Relaxed structures: Ni(001) on ScPO4(100) (zircon structure)

The metal film is strained to fit the substrate, and the learned potential PET-MAD placed it. DFT then relaxed the substrate's upper half and the film's two nearest planes, with the rest of the film rigid.

The interface (72 Ni, 72 O, 18 P and 18 Sc atoms), relaxed in r2SCAN+rVV10:
180
Lattice="5.7897 0 0 0 19.6951 0 0 0 26.7617" pbc="T T F"
O 3.948 0.001 5.501
O 3.288 3.282 5.5
O 3.948 6.566 5.501
O 3.288 9.847 5.5
O 3.948 13.131 5.501
O 3.288 16.412 5.5
P 2.901 0 6.591
O 1.878 1.169 6.576
O 5.36 2.115 6.573
P 4.336 3.283 6.59
O 5.359 4.452 6.573
O 1.876 5.397 6.571
P 2.901 6.565 6.591
O 1.878 7.734 6.576
O 5.36 8.68 6.573
P 4.336 9.848 6.59
O 5.359 11.017 6.573
O 1.876 11.962 6.571
P 2.901 13.13 6.591
O 1.878 14.299 6.576
O 5.36 15.245 6.573
P 4.336 16.413 6.59
O 5.359 17.582 6.573
O 1.876 18.527 6.571
Sc 5.697 0 6.744
Sc 1.54 3.284 6.745
Sc 5.697 6.565 6.744
Sc 1.54 9.849 6.745
Sc 5.697 13.13 6.744
Sc 1.54 16.414 6.745
O 3.805 -0.002 7.872
O 3.431 3.284 7.872
O 3.805 6.563 7.872
O 3.431 9.849 7.872
O 3.805 13.128 7.872
O 3.431 16.414 7.872
O 0.467 -0.001 8.785
O 0.98 3.283 8.785
O 0.467 6.564 8.785
O 0.98 9.848 8.785
O 0.467 13.129 8.785
O 0.98 16.413 8.785
P 1.447 0 9.972
Sc 4.342 0 9.972
O 2.422 1.187 9.972
O 4.815 2.095 9.972
P 0 3.283 9.972
Sc 2.895 3.283 9.972
O 4.815 4.47 9.972
O 2.422 5.378 9.972
P 1.447 6.565 9.972
Sc 4.342 6.565 9.972
O 2.422 7.752 9.972
O 4.815 8.66 9.972
P 0 9.848 9.972
Sc 2.895 9.848 9.972
O 4.815 11.035 9.972
O 2.422 11.943 9.972
P 1.447 13.13 9.972
Sc 4.342 13.13 9.972
O 2.422 14.318 9.972
O 4.815 15.225 9.972
P 0 16.413 9.972
Sc 2.895 16.413 9.972
O 4.815 17.6 9.972
O 2.422 18.508 9.972
O 0.472 0.014 11.161
O 0.972 3.282 11.165
O 0.476 6.568 11.165
O 0.975 9.836 11.161
O 0.466 13.133 11.153
O 0.981 16.413 11.154
O 3.857 13.142 12.036
O 3.381 16.417 12.037
O 3.865 0.037 12.085
O 3.364 3.292 12.08
O 3.873 6.576 12.085
O 3.372 9.825 12.083
O 5.341 11.058 13.198
O 1.881 11.97 13.204
P 2.865 13.149 13.205
O 1.894 14.335 13.215
O 5.34 15.229 13.227
P 4.37 16.416 13.209
O 5.356 17.594 13.207
O 1.896 18.509 13.207
O 1.918 1.177 13.336
O 5.318 2.098 13.267
Sc 1.454 3.28 13.292
P 4.347 3.289 13.259
O 5.32 4.478 13.27
O 1.92 5.392 13.278
P 2.891 6.582 13.265
Sc 5.783 6.59 13.296
O 1.917 7.771 13.271
O 5.318 8.695 13.341
Sc 1.462 9.886 13.27
P 4.349 9.891 13.265
Sc 5.76 13.147 13.264
Sc 1.476 16.417 13.263
P 2.888 19.677 13.268
Sc 5.775 19.678 13.268
O 3.839 13.139 14.391
O 3.392 16.433 14.392
O 3.356 3.272 14.454
O 3.88 6.614 14.462
O 3.385 10.02 14.46
O 3.853 19.555 14.465
Ni 5.113 0.07 16.137
Ni 4.813 5.519 16.145
Ni 2.116 9.914 16.134
Ni 1.463 1.17 16.214
Ni 3.81 2.272 16.181
Ni 0.27 3.333 16.232
Ni 2.409 4.453 16.157
Ni 1.162 6.643 16.23
Ni 3.419 7.703 16.171
Ni 5.771 8.81 16.212
Ni 4.49 10.963 16.171
Ni 0.879 12.118 16.212
Ni 3.098 13.212 16.203
Ni 5.446 14.276 16.238
Ni 1.783 15.399 16.239
Ni 4.13 16.462 16.207
Ni 0.561 17.558 16.217
Ni 2.743 18.704 16.175
Ni 3.28 0.633 17.832
Ni 2.007 2.793 17.843
Ni 4.252 3.918 17.843
Ni 0.719 4.99 17.82
Ni 2.971 6.067 17.84
Ni 5.216 7.186 17.84
Ni 1.715 8.267 17.849
Ni 3.948 9.346 17.829
Ni 0.429 10.449 17.834
Ni 2.664 11.542 17.84
Ni 4.897 12.624 17.833
Ni 2.33 17.048 17.838
Ni 4.566 18.133 17.841
Ni 1.019 19.225 17.834
Ni 5.514 1.71 17.852
Ni 1.379 13.728 17.855
Ni 3.615 14.836 17.856
Ni 0.06 15.946 17.856
Ni 5.06 0.067 19.553
Ni 1.522 1.161 19.553
Ni 3.774 2.255 19.553
Ni 0.236 3.349 19.553
Ni 2.487 4.443 19.553
Ni 4.739 5.537 19.553
Ni 1.2 6.632 19.553
Ni 3.452 7.726 19.553
Ni 5.704 8.82 19.553
Ni 2.166 9.914 19.553
Ni 4.417 11.008 19.553
Ni 0.879 12.103 19.553
Ni 3.13 13.197 19.553
Ni 5.382 14.291 19.553
Ni 1.844 15.385 19.553
Ni 4.095 16.479 19.553
Ni 0.557 17.573 19.553
Ni 2.809 18.668 19.553
Ni 3.291 0.614 21.286
Ni 5.543 1.708 21.286
Ni 2.005 2.802 21.286
Ni 4.256 3.896 21.286
Ni 0.718 4.99 21.286
Ni 2.97 6.085 21.286
Ni 5.221 7.179 21.286
Ni 1.683 8.273 21.286
Ni 3.935 9.367 21.286
Ni 0.396 10.461 21.286
Ni 2.648 11.556 21.286
Ni 4.9 12.65 21.286
Ni 1.361 13.744 21.286
Ni 3.613 14.838 21.286
Ni 0.075 15.932 21.286
Ni 2.326 17.026 21.286
Ni 4.578 18.12 21.286
Ni 1.04 19.215 21.286

The substrate's slab alone (72 O, 18 P and 18 Sc atoms), relaxed in r2SCAN+rVV10:
108
Lattice="5.7897 0 0 0 19.6951 0 0 0 26.7617" pbc="T T F"
O 3.948 0.001 5.501
O 3.288 3.282 5.5
O 3.948 6.566 5.501
O 3.288 9.847 5.5
O 3.948 13.131 5.501
O 3.288 16.412 5.5
P 2.901 0 6.591
O 1.878 1.169 6.576
O 5.36 2.115 6.573
P 4.336 3.283 6.59
O 5.359 4.452 6.573
O 1.876 5.397 6.571
P 2.901 6.565 6.591
O 1.878 7.734 6.576
O 5.36 8.68 6.573
P 4.336 9.848 6.59
O 5.359 11.017 6.573
O 1.876 11.962 6.571
P 2.901 13.13 6.591
O 1.878 14.299 6.576
O 5.36 15.245 6.573
P 4.336 16.413 6.59
O 5.359 17.582 6.573
O 1.876 18.527 6.571
Sc 5.697 0 6.744
Sc 1.54 3.284 6.745
Sc 5.697 6.565 6.744
Sc 1.54 9.849 6.745
Sc 5.697 13.13 6.744
Sc 1.54 16.414 6.745
O 3.805 -0.002 7.872
O 3.431 3.284 7.872
O 3.805 6.563 7.872
O 3.431 9.849 7.872
O 3.805 13.128 7.872
O 3.431 16.414 7.872
O 0.467 -0.001 8.785
O 0.98 3.283 8.785
O 0.467 6.564 8.785
O 0.98 9.848 8.785
O 0.467 13.129 8.785
O 0.98 16.413 8.785
P 1.447 0 9.971
Sc 4.342 0 9.971
O 2.422 1.187 9.971
O 4.815 2.095 9.971
P 0 3.283 9.971
Sc 2.895 3.283 9.971
O 4.815 4.47 9.971
O 2.422 5.378 9.971
P 1.447 6.565 9.971
Sc 4.342 6.565 9.971
O 2.422 7.752 9.971
O 4.815 8.66 9.971
P 0 9.848 9.971
Sc 2.895 9.848 9.971
O 4.815 11.035 9.971
O 2.422 11.943 9.971
P 1.447 13.13 9.971
Sc 4.342 13.13 9.971
O 2.422 14.318 9.971
O 4.815 15.225 9.971
P 0 16.413 9.971
Sc 2.895 16.413 9.971
O 4.815 17.6 9.971
O 2.422 18.508 9.971
O 0.466 0 11.158
O 0.981 3.283 11.157
O 0.466 6.565 11.158
O 0.981 9.848 11.157
O 0.466 13.13 11.158
O 0.981 16.413 11.157
O 3.432 3.284 12.069
O 3.805 6.562 12.068
O 3.432 9.849 12.069
O 3.805 13.127 12.068
O 3.432 16.414 12.069
O 3.805 19.692 12.068
Sc 5.698 -0.001 13.2
Sc 1.543 3.283 13.199
Sc 5.698 6.564 13.2
Sc 1.543 9.848 13.199
Sc 5.698 13.129 13.2
Sc 1.543 16.413 13.199
P 2.901 -0.001 13.35
O 1.88 1.169 13.364
O 5.36 2.113 13.368
P 4.337 3.282 13.351
O 5.36 4.45 13.369
O 1.876 5.397 13.369
P 2.901 6.564 13.35
O 1.88 7.734 13.364
O 5.36 8.678 13.368
P 4.337 9.847 13.351
O 5.36 11.016 13.369
O 1.876 11.962 13.369
P 2.901 13.129 13.35
O 1.88 14.299 13.364
O 5.36 15.243 13.368
P 4.337 16.412 13.351
O 5.36 17.581 13.369
O 1.876 18.527 13.369
O 3.949 -0.001 14.44
O 3.29 3.28 14.441
O 3.949 6.564 14.44
O 3.29 9.845 14.441
O 3.949 13.129 14.44
O 3.29 16.41 14.441

The strained film alone (72 Ni atoms), relaxed in r2SCAN+rVV10:
72
Lattice="5.7897 0 0 0 19.6951 0 0 0 26.7617" pbc="T T F"
Ni 5.114 0.12 16.731
Ni 1.575 1.214 16.731
Ni 3.827 2.308 16.731
Ni 0.289 3.402 16.731
Ni 2.541 4.496 16.731
Ni 4.792 5.591 16.731
Ni 1.254 6.685 16.731
Ni 3.505 7.779 16.731
Ni 5.757 8.873 16.731
Ni 2.219 9.967 16.731
Ni 4.47 11.062 16.731
Ni 0.932 12.156 16.731
Ni 3.184 13.25 16.731
Ni 5.435 14.344 16.731
Ni 1.897 15.438 16.731
Ni 4.149 16.532 16.731
Ni 0.611 17.627 16.731
Ni 2.862 18.721 16.731
Ni 3.344 0.667 18.349
Ni 5.596 1.761 18.349
Ni 2.058 2.855 18.349
Ni 4.309 3.949 18.349
Ni 0.771 5.044 18.349
Ni 3.023 6.138 18.349
Ni 5.274 7.232 18.349
Ni 1.736 8.326 18.349
Ni 3.988 9.42 18.349
Ni 0.45 10.515 18.349
Ni 2.701 11.609 18.349
Ni 4.953 12.703 18.349
Ni 1.415 13.797 18.349
Ni 3.666 14.891 18.349
Ni 0.128 15.985 18.349
Ni 2.38 17.079 18.349
Ni 4.631 18.174 18.349
Ni 1.093 19.268 18.349
Ni 5.112 0.119 20.071
Ni 1.574 1.213 20.071
Ni 3.826 2.307 20.071
Ni 0.288 3.401 20.071
Ni 2.539 4.495 20.071
Ni 4.791 5.589 20.071
Ni 1.253 6.684 20.071
Ni 3.504 7.778 20.071
Ni 5.756 8.872 20.071
Ni 2.218 9.966 20.071
Ni 4.469 11.06 20.071
Ni 0.931 12.155 20.071
Ni 3.183 13.249 20.071
Ni 5.434 14.343 20.071
Ni 1.896 15.437 20.071
Ni 4.147 16.531 20.071
Ni 0.609 17.625 20.071
Ni 2.861 18.72 20.071
Ni 3.343 0.666 21.805
Ni 5.595 1.76 21.805
Ni 2.057 2.854 21.805
Ni 4.308 3.948 21.805
Ni 0.77 5.042 21.805
Ni 3.022 6.136 21.805
Ni 5.273 7.231 21.805
Ni 1.735 8.325 21.805
Ni 3.987 9.419 21.805
Ni 0.449 10.513 21.805
Ni 2.7 11.607 21.805
Ni 4.952 12.702 21.805
Ni 1.414 13.796 21.805
Ni 3.665 14.89 21.805
Ni 0.127 15.984 21.805
Ni 2.378 17.078 21.805
Ni 4.63 18.172 21.805
Ni 1.092 19.267 21.805
